Relaxed structures from a DFT study of the I2 stacking fault on (0001) in a random wurtzite Al0.833Sc0.167N alloy

They can include metastable forms and reference structures, such as a clean host or a free molecule. Learned potentials proposed many of the starting structures, and made any amorphous part.

The alloy (Al60N72Sc12), relaxed in r2SCAN:
144
Lattice="9.5479 -5.5125 0 0 11.0249 0 -1.5913 -0.9187 15.1531" pbc="T T T"
Sc 4.831 -2.755 0.248
Al 6.352 0.025 0.246
Al -0.013 0.087 0.24
Al 7.897 2.724 0.237
Sc 1.553 8.281 0.162
Al 7.978 -2.754 0.257
Al 9.464 -0.042 0.252
Al 3.165 0.085 0.28
Al 1.582 2.779 0.297
Al 4.781 2.762 0.298
Al 3.233 5.427 0.268
Al 6.423 5.475 0.255
N -0.018 0.172 2.138
N 7.849 2.671 2.145
N 7.926 -2.741 2.181
N 6.34 -0.044 2.155
N 1.575 2.798 2.212
N 3.336 5.429 2.171
N -0.147 5.452 2.15
N 6.413 5.512 2.185
N 1.68 8.326 2.205
N 4.807 -2.776 2.327
N 3.164 0.012 2.25
N 4.772 2.746 2.282
Al 7.953 -4.535 2.798
Al 3.224 -1.858 2.841
Al 6.375 -1.837 2.833
Al 4.802 0.874 2.759
Al 7.889 0.876 2.788
Al 1.553 0.987 2.792
Al -0.059 3.673 2.797
Al 3.163 3.67 2.814
Al 6.393 3.69 2.786
Sc 1.599 6.375 2.813
Al 4.829 6.395 2.819
Sc -0.027 9.248 2.829
N 4.92 0.801 4.615
N 7.963 -4.546 4.717
N 3.185 -2.016 4.731
N 6.384 -1.856 4.734
N 7.979 0.908 4.709
N 1.441 1.006 4.678
N -0.071 3.72 4.703
N 3.021 3.759 4.729
N 6.57 3.771 4.691
N 4.79 6.389 4.716
N 1.55 6.436 4.887
N 0.068 9.219 4.903
Sc 3.162 -0.024 5.244
Sc 4.818 2.758 5.156
Al 4.807 -2.801 5.304
Al 7.949 -2.736 5.327
Al 6.425 -0.042 5.325
Al 8.034 2.725 5.321
Al 1.467 2.793 5.289
Al 3.175 5.564 5.346
Al 6.405 5.569 5.294
Al -0.04 0.051 5.377
Al -0.024 5.5 5.372
Al 1.614 8.239 5.434
N 4.796 -2.715 7.218
N 7.933 -2.72 7.233
N 6.389 -0.022 7.233
N 4.803 2.61 7.192
N 8.09 2.632 7.184
N 1.418 2.682 7.179
N 3.214 5.654 7.224
N 6.352 5.662 7.174
N -0.036 0.011 7.305
N 3.184 0 7.308
N 0.007 5.461 7.293
N 1.638 8.274 7.376
Al 7.907 -4.522 7.814
Al 3.25 -1.811 7.85
Al 6.362 -1.827 7.832
Al 1.589 0.915 7.829
Al 7.972 0.873 7.845
Sc 3.147 3.65 7.773
Sc 6.426 3.681 7.812
Al 4.787 6.514 7.831
Al -0.003 9.164 7.787
Al 4.804 0.864 7.858
Al -0.049 3.635 7.871
Al 1.596 6.401 7.852
N 7.781 -4.508 9.687
N 6.354 -1.809 9.74
N 3.342 -1.737 9.727
N 7.925 0.899 9.745
N 1.733 0.99 9.705
N 4.762 6.455 9.748
N -0.163 9.128 9.661
N 4.832 0.944 9.76
N -0.017 3.603 9.81
N 3.237 3.643 9.836
N 1.605 6.237 9.781
N 6.351 3.682 9.882
Sc 1.606 8.283 10.223
Al 7.868 -2.754 10.34
Sc -0.036 0.058 10.27
Al 3.26 0.055 10.339
Al 3.254 5.449 10.346
Al -0.058 5.463 10.304
Al 4.801 -2.741 10.363
Al 6.353 -0.01 10.353
Al 4.803 2.735 10.408
Al 7.917 2.717 10.39
Al 1.658 2.752 10.375
Al 6.327 5.527 10.376
N 7.768 -2.832 12.224
N 3.365 5.407 12.229
N -0.166 5.558 12.172
N 4.712 -2.777 12.282
N 3.197 0.037 12.254
N 6.302 -0.03 12.257
N -0.004 0.091 12.349
N 1.735 2.706 12.262
N 4.844 2.71 12.311
N 7.978 2.758 12.303
N 6.408 5.484 12.274
N 1.573 8.443 12.3
Sc 1.619 6.41 12.724
Al 7.856 0.907 12.839
Sc -0.045 3.627 12.821
Al 7.922 -4.589 12.893
Al 6.282 -1.855 12.863
Al 3.172 -1.758 12.86
Al 1.632 0.927 12.907
Al 4.764 0.91 12.885
Al 3.284 3.623 12.876
Al 6.394 3.663 12.873
Al 4.848 6.395 12.854
Al -0.014 9.287 12.878
N 7.792 0.822 14.748
N 7.965 -4.53 14.803
N 6.303 -1.866 14.777
N -0.009 -1.652 14.782
N 3.15 -1.681 14.775
N 4.731 0.922 14.806
N 3.242 3.638 14.809
N 6.409 3.648 14.812
N 1.616 6.271 14.779
N 4.924 6.34 14.759
N 1.595 0.986 14.852
N -0.023 3.681 14.922

The alloy (Al60N72Sc12), relaxed in r2SCAN:
144
Lattice="9.5479 -5.5125 0 0 11.0249 0 0 1.8375 15.1624" pbc="T T T"
Sc 3.155 -0.001 0.132
Sc 6.417 -0.006 0.242
Al 7.939 2.781 0.235
Al 9.483 5.474 0.246
Al 8.008 -2.788 0.261
Al 1.592 2.826 0.255
Al 4.76 2.842 0.274
Al 0.016 5.511 0.265
Al 3.182 5.542 0.312
Al 6.369 5.524 0.284
Al 1.503 8.221 0.26
Al 4.827 8.208 0.254
N 7.927 2.713 2.147
N 8.004 -2.755 2.187
N 3.285 0.049 2.177
N 9.511 0.012 2.189
N 4.756 2.772 2.243
N 1.58 2.911 2.153
N 9.437 5.424 2.151
N 3.175 5.559 2.224
N 1.439 8.201 2.156
N 4.93 8.2 2.158
N 6.397 -0.019 2.322
N 6.363 5.507 2.271
Al 6.423 -1.867 2.818
Al 4.816 0.901 2.833
Al 7.963 0.921 2.832
Sc 1.573 0.963 2.823
Al 6.392 3.635 2.754
Al 9.475 3.629 2.788
Al 0 3.729 2.8
Al 3.149 3.743 2.795
Al 1.532 6.424 2.799
Al 4.759 6.436 2.811
Al 7.983 6.446 2.786
Sc 3.188 9.13 2.806
N 6.51 3.56 4.61
N 6.382 -1.874 4.713
N 4.776 0.743 4.725
N 7.974 0.902 4.735
N 0.009 3.722 4.718
N 3.038 3.762 4.681
N 1.522 6.473 4.705
N 4.615 6.521 4.727
N 8.157 6.528 4.692
N 0.019 9.177 4.707
N 1.66 0.948 4.898
N 3.139 9.196 4.879
Sc 6.407 5.515 5.161
Al 7.996 -2.697 5.292
Al 6.397 -0.041 5.305
Al 9.54 0.02 5.328
Sc 4.757 2.733 5.251
Al 8.013 2.717 5.325
Al 3.062 5.55 5.29
Al 4.767 8.326 5.338
Al 0.075 10.994 5.318
Al 3.206 -0.028 5.432
Al 1.554 2.805 5.373
Al 1.565 8.257 5.365
N 7.943 -2.604 7.171
N 6.389 0.044 7.221
N 9.526 0.034 7.235
N 7.977 2.735 7.233
N 3.012 5.437 7.184
N 6.39 5.365 7.197
N 4.806 8.417 7.211
N 0.131 10.901 7.181
N 1.557 2.765 7.301
N 4.777 2.756 7.317
N 1.595 8.218 7.28
N 3.229 0.01 7.372
Al 6.376 -1.756 7.83
Al 9.502 -1.771 7.815
Al 1.586 0.895 7.785
Al 7.958 0.931 7.833
Al 3.179 3.668 7.837
Sc 4.738 6.419 7.77
Sc 8.015 6.442 7.807
Al 0.015 9.141 7.842
Al 3.185 9.158 7.835
Al 4.842 0.945 7.855
Al 6.395 3.62 7.868
Al 1.544 6.397 7.867
N 6.347 -1.817 9.746
N 9.376 -1.765 9.69
N 1.419 0.855 9.658
N 7.962 0.948 9.743
N 4.938 1.011 9.735
N 3.32 3.737 9.72
N 9.517 3.652 9.742
N 3.191 8.993 9.747
N 6.424 3.7 9.776
N 1.577 6.369 9.806
N 4.822 6.419 9.829
N 7.928 6.447 9.875
Sc 3.19 -0.001 10.21
Al 6.412 0.009 10.348
Al 9.478 -0.009 10.332
Sc 1.552 2.794 10.296
Al 4.854 2.8 10.349
Al 1.545 8.233 10.309
Al 7.908 -2.736 10.384
Al 7.954 2.747 10.369
Al 3.25 5.517 10.355
Al 6.378 5.505 10.4
Al 9.486 5.471 10.374
Al 4.823 8.224 10.361
N 9.411 -0.113 12.212
N 3.332 5.472 12.231
N 1.451 8.344 12.182
N 7.975 -2.772 12.294
N 6.362 -0.026 12.252
N 3.153 0.175 12.272
N 7.913 2.729 12.288
N 4.802 2.764 12.28
N 6.396 5.495 12.296
N 9.509 5.507 12.273
N 4.913 8.21 12.257
N 1.594 2.783 12.391
Al 4.802 0.925 12.807
Al 7.941 0.878 12.848
Sc 1.568 6.399 12.802
Sc 3.188 9.221 12.847
Al 9.525 -1.867 12.916
Al 6.418 -1.849 12.884
Al 1.52 0.927 12.872
Al 3.229 3.701 12.863
Al 6.358 3.699 12.874
Al 9.471 3.684 12.866
Al 4.846 6.417 12.889
Al 7.942 6.431 12.868
N 4.815 0.765 14.702
N 6.418 -1.862 14.811
N 8.101 0.825 14.754
N 0.033 3.648 14.841
N 9.485 3.642 14.782
N 6.329 3.816 14.783
N 3.192 3.854 14.769
N 7.911 6.441 14.801
N 4.775 6.499 14.844
N 1.421 11.84 14.778
N 1.61 6.489 14.89
N 3.164 9.202 14.943

The alloy (Al60N72Sc12), relaxed in r2SCAN:
144
Lattice="9.5479 -5.5125 0 0 11.0249 0 1.5913 -0.9187 15.1583" pbc="T T T"
Sc 8.002 -2.756 0.244
Sc 4.759 -2.73 0.167
Al 3.177 0.081 0.228
Al 6.405 5.447 0.221
Al 9.528 0.023 0.254
Al 6.35 0.093 0.279
Al 1.618 2.734 0.275
Al 4.767 2.791 0.263
Al 7.955 2.772 0.291
Al 3.121 5.451 0.27
Al 1.524 8.232 0.262
Al 0.046 10.983 0.269
N 3.167 0.168 2.13
N 6.504 5.443 2.132
N 9.589 -5.519 2.195
N 4.878 -2.687 2.205
N 6.349 0.02 2.247
N 9.517 -0.042 2.164
N 1.564 2.755 2.196
N 4.755 2.809 2.185
N 3.058 5.438 2.17
N 1.473 8.18 2.166
N 7.988 -2.775 2.323
N 7.948 2.753 2.276
Sc 3.158 -1.78 2.821
Al 6.414 -1.847 2.844
Al 9.56 -1.841 2.832
Al 7.984 0.882 2.761
Al 1.587 0.966 2.805
Al 4.735 0.994 2.779
Al 3.126 3.663 2.803
Al 6.338 3.682 2.796
Al 9.568 3.687 2.796
Al 1.529 6.38 2.79
Sc 4.785 6.388 2.82
Al 8.004 6.396 2.812
N 8.1 0.806 4.617
N 6.371 -2.01 4.732
N 9.565 -1.858 4.734
N 1.596 0.96 4.722
N 4.622 1.011 4.669
N 3.11 3.713 4.708
N 6.195 3.768 4.714
N 9.744 3.77 4.7
N 1.614 6.417 4.709
N 7.966 6.39 4.711
N 3.25 -1.805 4.896
N 4.731 6.44 4.892
Sc 6.343 -0.019 5.245
Sc 7.989 2.763 5.156
Al 9.582 -5.456 5.296
Al 7.989 -2.8 5.307
Al 9.605 -0.042 5.323
Al 1.581 2.773 5.329
Al 4.65 2.795 5.29
Al 6.355 5.566 5.347
Al 1.667 8.236 5.316
Al 3.143 0.05 5.375
Al 3.157 5.497 5.369
Al 4.797 8.243 5.432
N 9.531 -5.362 7.178
N 7.981 -2.714 7.222
N 9.57 -0.022 7.232
N 7.98 2.612 7.19
N 4.601 2.681 7.181
N 1.565 2.79 7.236
N 6.397 5.655 7.223
N 1.726 8.145 7.178
N 3.147 0.009 7.304
N 6.368 0.001 7.309
N 3.186 5.457 7.287
N 4.823 -2.748 7.368
Al 7.966 -4.51 7.837
Al 9.546 -1.824 7.838
Al 4.773 0.913 7.831
Al 1.542 0.987 7.816
Sc 6.329 3.654 7.776
Sc 9.608 3.679 7.807
Al 1.607 6.387 7.839
Al 4.773 6.404 7.84
Al 3.183 9.16 7.785
Al 6.433 -1.81 7.851
Al 7.988 0.867 7.859
Al 3.131 3.634 7.872
N 6.528 -1.736 9.729
N 1.417 0.998 9.693
N 4.917 0.983 9.707
N 1.563 6.416 9.736
N 3.029 9.117 9.656
N 7.938 -4.568 9.757
N 9.543 -1.802 9.751
N 8.021 0.951 9.76
N 3.159 3.599 9.815
N 6.416 3.648 9.835
N 4.775 6.237 9.758
N 9.533 3.681 9.879
Sc 4.797 -2.752 10.23
Sc 3.152 0.039 10.27
Al 6.454 0.059 10.338
Al 3.12 5.466 10.299
Al 6.411 5.457 10.343
Al 7.99 -2.735 10.366
Al 9.547 0.007 10.361
Al 1.499 2.749 10.35
Al 4.838 2.748 10.364
Al 7.982 2.742 10.413
Al 9.506 5.524 10.372
Al 1.554 8.23 10.386
N 1.394 2.65 12.247
N 4.913 2.694 12.242
N 6.492 5.426 12.223
N 3.005 5.556 12.167
N 7.919 -2.764 12.285
N 4.791 -2.595 12.306
N 3.205 0.024 12.349
N 6.412 0.048 12.252
N 9.51 0.011 12.269
N 8.012 2.733 12.321
N 9.579 5.48 12.271
N 1.614 8.277 12.295
Al 6.385 -1.743 12.85
Sc 3.133 3.612 12.792
Sc 4.749 6.418 12.78
Al 8.001 6.389 12.815
Al 3.186 -1.806 12.913
Al 9.477 -1.811 12.864
Al 1.586 0.865 12.881
Al 4.826 0.915 12.877
Al 7.967 0.936 12.907
Al 6.435 3.64 12.871
Al 9.578 3.664 12.873
Al 1.519 6.453 12.877
N 7.984 6.287 14.704
N 9.506 -1.687 14.774
N 6.373 -1.642 14.761
N 1.726 0.822 14.785
N 11.089 0.926 14.803
N 4.796 0.973 14.792
N 7.956 0.986 14.848
N 9.599 3.648 14.805
N 6.353 3.679 14.81
N 3.214 9.153 14.839
N 3.123 3.633 14.877
N 4.624 6.332 14.858

The alloy (Al60N72Sc12), relaxed in r2SCAN:
144
Lattice="9.5479 -5.5125 0 0 11.0249 0 0 -1.8375 15.1573" pbc="T T T"
Sc 3.172 -1.796 0.15
Sc 6.428 -1.846 0.153
Al 1.548 0.968 0.219
Al 7.993 0.968 0.228
Al 3.187 3.628 0.233
Al 6.364 3.667 0.248
Al 9.48 3.715 0.211
Al 4.808 6.34 0.22
Al 1.541 6.386 0.242
Al 7.953 6.395 0.238
Al 4.795 0.992 0.255
Al 0.019 3.684 0.275
N 1.573 0.925 2.145
N 3.164 3.528 2.135
N 9.435 3.778 2.111
N 1.448 6.39 2.134
N 4.903 6.46 2.118
N 7.964 -4.58 2.166
N 9.518 -1.852 2.19
N 3.333 -1.754 2.244
N 6.408 -1.849 2.241
N 4.805 0.935 2.196
N 7.948 0.945 2.156
N 6.344 3.667 2.196
Al 6.397 -0.019 2.735
Al 9.535 -5.467 2.766
Al 4.848 -2.785 2.788
Al 7.962 -2.775 2.809
Al 9.488 -0.026 2.791
Al 3.181 0.067 2.774
Al 1.554 2.737 2.775
Al 4.748 2.752 2.787
Al 7.965 2.789 2.754
Sc 3.181 5.489 2.782
Al 6.405 5.51 2.773
Sc 1.58 8.326 2.821
N 6.493 -0.1 4.615
N 4.782 -2.952 4.703
N 7.961 -2.794 4.727
N 0.011 0.041 4.702
N 3.047 0.098 4.679
N 1.523 2.798 4.695
N 4.624 2.845 4.725
N 8.145 2.839 4.684
N 0.014 5.5 4.716
N 6.379 5.486 4.688
N 3.138 5.522 4.875
N 1.661 8.297 4.91
Sc 6.401 1.841 5.212
Al 6.391 -3.725 5.329
Al 9.538 -3.659 5.326
Sc 4.751 -0.961 5.269
Al 8.001 -0.965 5.319
Al 3.064 1.881 5.3
Al 4.764 4.654 5.34
Al 7.991 4.65 5.285
Al 0.076 7.322 5.331
Al 1.559 -0.867 5.376
Al 1.568 4.582 5.37
Al 3.21 7.318 5.438
N 6.383 -3.631 7.239
N 9.522 -3.638 7.235
N 7.976 -0.944 7.233
N 6.388 1.693 7.231
N 3.011 1.763 7.189
N 4.805 4.744 7.223
N 7.935 4.749 7.168
N 0.131 7.23 7.196
N 1.554 -0.909 7.31
N 4.775 -0.929 7.332
N 1.599 4.543 7.29
N 3.231 7.359 7.375
Al 9.497 -5.443 7.809
Al 7.953 -2.744 7.841
Al 3.177 -0.005 7.839
Sc 4.73 2.745 7.785
Sc 8.018 2.771 7.818
Al 0.015 5.466 7.842
Al 6.373 5.596 7.844
Al 1.595 8.243 7.796
Al 4.833 -2.74 7.881
Al 6.397 -0.061 7.872
Al 1.542 2.72 7.871
Al 3.184 5.492 7.852
N 9.365 -5.433 9.683
N 9.522 -0.018 9.742
N 3.317 0.061 9.715
N 1.44 8.201 9.676
N 4.924 -2.673 9.766
N 7.948 -2.722 9.755
N 6.428 0.021 9.77
N 1.574 2.687 9.809
N 4.816 2.727 9.841
N 3.189 5.329 9.773
N 6.343 5.539 9.766
N 7.933 2.768 9.882
Al 9.466 -3.679 10.334
Sc 1.544 -0.867 10.283
Al 4.855 -0.864 10.343
Al 1.537 4.547 10.311
Sc 3.189 7.351 10.292
Al 6.406 -3.66 10.389
Al 7.96 -0.916 10.367
Al 3.242 1.826 10.373
Al 6.383 1.817 10.406
Al 9.497 1.8 10.383
Al 4.822 4.534 10.355
Al 7.909 4.611 10.381
N 9.379 -3.773 12.209
N 4.81 -0.88 12.249
N 4.913 4.482 12.234
N 1.435 4.641 12.182
N 6.351 -3.687 12.328
N 7.934 -0.914 12.275
N 3.317 1.758 12.255
N 6.411 1.793 12.305
N 9.535 1.851 12.283
N 7.973 4.568 12.276
N 1.568 -0.859 12.367
N 3.164 7.512 12.401
Al 4.8 -2.665 12.849
Sc 1.553 2.694 12.811
Sc 3.192 5.475 12.813
Al 9.492 -5.521 12.905
Al 7.953 -2.734 12.857
Al 3.221 -0.027 12.887
Al 6.378 -0.001 12.894
Al 9.495 0.033 12.871
Al 4.847 2.689 12.878
Al 7.947 2.751 12.867
Al 6.402 5.454 12.852
Al 1.521 8.34 12.899
N 4.821 -2.577 14.719
N 8.125 -2.649 14.744
N 6.367 5.351 14.727
N 9.499 -5.475 14.813
N 3.181 -0.013 14.794
N 6.391 0.021 14.809
N 4.774 2.684 14.801
N 7.913 2.751 14.781
N 0.012 5.559 14.781
N 1.422 8.37 14.779
N 1.606 2.714 14.887
N 3.181 5.342 14.869

The alloy (Al60N72Sc12), relaxed in r2SCAN:
144
Lattice="9.5479 -5.5125 0 0 11.0249 0 1.5913 0.9187 15.154" pbc="T T T"
Sc 6.436 -1.834 0.119
Sc 3.114 9.207 0.109
Al 1.523 1.004 0.198
Al 4.827 1.01 0.236
Al 8.014 0.957 0.217
Al 6.384 3.662 0.242
Al 9.507 3.705 0.242
Al 4.771 6.288 0.223
Al 9.567 -1.815 0.282
Al 3.193 3.656 0.26
Al 1.575 6.39 0.284
Al 7.941 6.388 0.253
N 8.001 0.916 2.135
N 1.476 1.039 2.104
N 4.929 1.009 2.148
N 4.751 6.258 2.126
N 6.483 -1.801 2.189
N 9.543 -1.819 2.198
N 3.174 3.661 2.174
N 6.399 3.673 2.189
N 9.537 3.701 2.166
N 1.558 6.421 2.199
N 7.93 6.416 2.198
N 3.06 9.157 2.192
Al 7.99 2.727 2.719
Al 9.562 5.549 2.748
Al 7.992 -2.765 2.795
Al 6.439 -0.001 2.761
Al 9.54 -0.005 2.795
Sc 3.183 0.081 2.801
Al 1.574 2.806 2.782
Al 4.783 2.809 2.769
Al 3.139 5.482 2.775
Al 6.337 5.489 2.779
Al 1.533 8.245 2.802
Sc 4.774 8.222 2.809
N 8.084 2.641 4.596
N 7.969 -2.787 4.706
N 6.372 -0.167 4.686
N 9.54 -0.031 4.716
N 1.6 2.799 4.714
N 4.644 2.839 4.673
N 3.112 5.553 4.697
N 6.216 5.593 4.721
N 9.74 5.598 4.682
N 1.603 8.254 4.727
N 3.257 0.036 4.896
N 4.734 8.275 4.898
Sc 7.999 4.589 5.198
Al 9.583 -3.62 5.293
Al 7.974 -0.963 5.323
Sc 6.348 1.804 5.288
Al 9.591 1.79 5.319
Al 1.572 4.614 5.323
Al 4.654 4.629 5.294
Al 1.676 10.081 5.324
Al 4.804 -0.943 5.43
Al 3.15 1.888 5.378
Al 3.158 7.338 5.377
Al 6.357 7.402 5.35
N 9.526 -3.522 7.175
N 7.968 -0.873 7.236
N 9.564 1.812 7.234
N 7.981 4.443 7.219
N 4.6 4.514 7.184
N 1.559 4.632 7.233
N 6.397 7.493 7.232
N 1.728 9.99 7.191
N 3.146 1.847 7.311
N 6.367 1.828 7.348
N 3.19 7.299 7.294
N 4.825 -0.906 7.371
Al 7.964 -2.672 7.845
Al 3.188 -0.024 7.798
Al 9.539 0.012 7.842
Al 4.766 2.749 7.844
Al 1.539 2.826 7.81
Sc 6.322 5.492 7.78
Sc 9.61 5.524 7.813
Al 1.606 8.224 7.837
Al 6.423 0.016 7.89
Al 7.989 2.696 7.878
Al 3.131 5.475 7.865
Al 4.776 8.25 7.85
N 3.032 -0.065 9.68
N 1.408 2.835 9.684
N 4.908 2.817 9.719
N 1.565 8.252 9.736
N 7.935 -2.727 9.768
N 9.535 0.033 9.758
N 6.514 0.082 9.777
N 8.019 2.778 9.774
N 3.166 5.442 9.798
N 6.408 5.48 9.837
N 4.781 8.089 9.776
N 9.526 5.526 9.877
Sc 4.777 -0.916 10.3
Sc 3.135 1.893 10.288
Al 6.445 1.893 10.349
Al 1.512 4.592 10.328
Al 3.126 7.301 10.303
Al 6.416 7.288 10.35
Al 9.498 -3.658 10.383
Al 7.995 -0.906 10.401
Al 9.555 1.842 10.364
Al 4.83 4.584 10.371
Al 7.978 4.576 10.405
Al 1.54 10.067 10.381
N 1.427 4.5 12.199
N 6.51 7.23 12.228
N 3.024 7.39 12.171
N 9.558 -3.703 12.283
N 7.936 -0.934 12.349
N 9.536 1.845 12.268
N 6.401 1.879 12.26
N 4.903 4.519 12.25
N 8.012 4.552 12.3
N 1.579 10.117 12.281
N 4.745 -0.754 12.414
N 3.156 1.912 12.374
Al 9.552 0.025 12.844
Sc 3.143 5.454 12.825
Sc 4.785 8.221 12.79
Al 7.984 -2.828 12.872
Al 3.099 0.084 12.894
Al 6.379 0.093 12.865
Al 4.812 2.742 12.898
Al 1.522 2.758 12.901
Al 7.982 2.758 12.882
Al 6.441 5.435 12.867
Al 9.547 5.504 12.877
Al 1.551 8.3 12.877
N 9.729 0.111 14.72
N 6.384 0.178 14.742
N 11.057 -2.698 14.804
N 2.99 0.133 14.766
N 4.775 2.765 14.813
N 8.015 2.778 14.786
N 6.378 5.411 14.779
N 9.529 5.499 14.798
N 4.778 8.08 14.831
N 7.932 8.086 14.761
N 1.634 8.312 14.795
N 3.199 5.481 14.904

The alloy (Al60N72Sc12), relaxed in r2SCAN:
144
Lattice="9.5479 -5.5125 0 0 11.0249 0 -1.5913 0.9187 15.1614" pbc="T T T"
Sc 3.165 -1.805 0.114
Sc 6.412 -1.835 0.187
Al 1.59 0.991 0.206
Al 4.808 0.992 0.231
Al 7.988 0.952 0.232
Al 6.379 3.681 0.227
Al 9.478 3.681 0.2
Al 7.928 6.414 0.202
Al 0.015 3.676 0.265
Al 3.206 3.661 0.262
Al 1.56 6.349 0.252
Al 4.768 6.334 0.262
N 7.849 -4.494 2.106
N 4.821 0.93 2.145
N 1.738 1.01 2.128
N 1.544 6.276 2.148
N -0.123 9.138 2.099
N 3.301 -1.79 2.189
N 7.934 0.906 2.161
N -0.031 3.661 2.175
N 3.22 3.677 2.204
N 6.368 3.701 2.155
N 4.753 6.408 2.211
N 6.371 -1.821 2.284
Al 4.817 2.74 2.724
Al 4.803 -2.764 2.809
Al 7.942 -2.726 2.81
Al 3.257 0.01 2.757
Al 6.364 0.005 2.802
Sc 0.009 0.055 2.776
Al 7.911 2.731 2.774
Al 1.594 2.808 2.761
Al -0.055 5.481 2.782
Al 3.143 5.497 2.783
Al 6.381 5.541 2.757
Sc 1.588 8.235 2.801
N 4.911 2.655 4.6
N 7.97 -2.724 4.734
N 3.19 -0.158 4.683
N 6.363 -0.017 4.723
N 7.981 2.746 4.703
N 1.46 2.836 4.667
N -0.078 5.55 4.699
N 3.023 5.596 4.725
N 6.557 5.598 4.686
N 4.778 8.237 4.72
N 0.076 0.028 4.876
N 1.547 8.281 4.89
Sc 4.811 4.6 5.202
Al 6.397 -3.621 5.301
Al 4.793 -0.958 5.321
Al 7.935 -0.901 5.329
Sc 3.172 1.814 5.284
Al 6.417 1.802 5.317
Al 1.465 4.626 5.294
Al 8.042 4.569 5.319
Al -0.029 1.878 5.377
Al -0.024 7.337 5.373
Al 3.166 7.404 5.352
Al 1.623 10.086 5.426
N 6.342 -3.526 7.182
N 4.786 -0.871 7.234
N 7.924 -0.883 7.237
N 6.386 1.818 7.232
N 4.799 4.448 7.222
N 1.413 4.512 7.184
N 8.095 4.476 7.188
N 3.209 7.495 7.233
N -0.034 1.841 7.311
N 3.186 1.831 7.344
N 0.006 7.298 7.292
N 1.641 -0.904 7.366
Al 4.779 -2.672 7.842
Al 7.906 -2.69 7.811
Al 6.358 0.016 7.839
Al 1.583 2.748 7.844
Al 7.973 2.713 7.841
Sc 3.137 5.494 7.779
Sc 6.43 5.522 7.821
Al 1.591 8.252 7.849
Al 0.006 10.997 7.802
Al 3.24 0.018 7.885
Al 4.809 2.699 7.877
Al -0.053 5.474 7.868
N 7.777 -2.679 9.687
N 7.93 2.739 9.742
N 1.724 2.818 9.719
N -0.15 10.956 9.682
N 4.752 -2.728 9.763
N 6.356 0.034 9.753
N 3.329 0.083 9.769
N 4.838 2.779 9.773
N -0.018 5.442 9.804
N 3.226 5.483 9.833
N 1.595 8.09 9.771
N 6.344 5.525 9.888
Sc 1.596 -0.918 10.304
Al 7.874 -0.923 10.333
Sc -0.045 1.888 10.291
Al 3.263 1.894 10.343
Al -0.054 7.302 10.307
Al 3.23 7.291 10.347
Al 4.814 -0.905 10.387
Al 6.369 1.839 10.368
Al 1.651 4.586 10.369
Al 4.792 4.576 10.408
Al 7.907 4.553 10.39
Al 6.315 7.37 10.385
N 7.787 -1.018 12.21
N 3.221 1.879 12.249
N 1.731 4.523 12.247
N 3.32 7.238 12.223
N -0.156 7.389 12.176
N 4.755 -0.933 12.32
N 6.345 1.837 12.275
N 4.821 4.553 12.307
N 7.946 4.602 12.292
N 6.375 7.331 12.288
N 1.568 -0.759 12.416
N -0.017 1.902 12.378
Al 3.211 0.091 12.846
Sc -0.036 5.444 12.811
Sc 1.599 8.222 12.809
Al 7.902 -2.764 12.909
Al 6.355 0.015 12.859
Al -0.075 0.075 12.91
Al 1.641 2.746 12.888
Al 4.793 2.757 12.891
Al 7.908 2.775 12.876
Al 3.257 5.453 12.88
Al 6.359 5.509 12.864
Al 4.792 8.216 12.86
N 6.523 0.091 14.745
N 3.231 0.18 14.708
N 4.73 8.118 14.743
N 7.914 -2.726 14.819
N -0.179 0.111 14.797
N 1.616 2.78 14.794
N 4.814 2.784 14.803
N 7.98 2.769 14.787
N 3.19 5.454 14.803
N 6.336 5.514 14.775
N 0.017 5.446 14.885
N 1.577 8.088 14.861
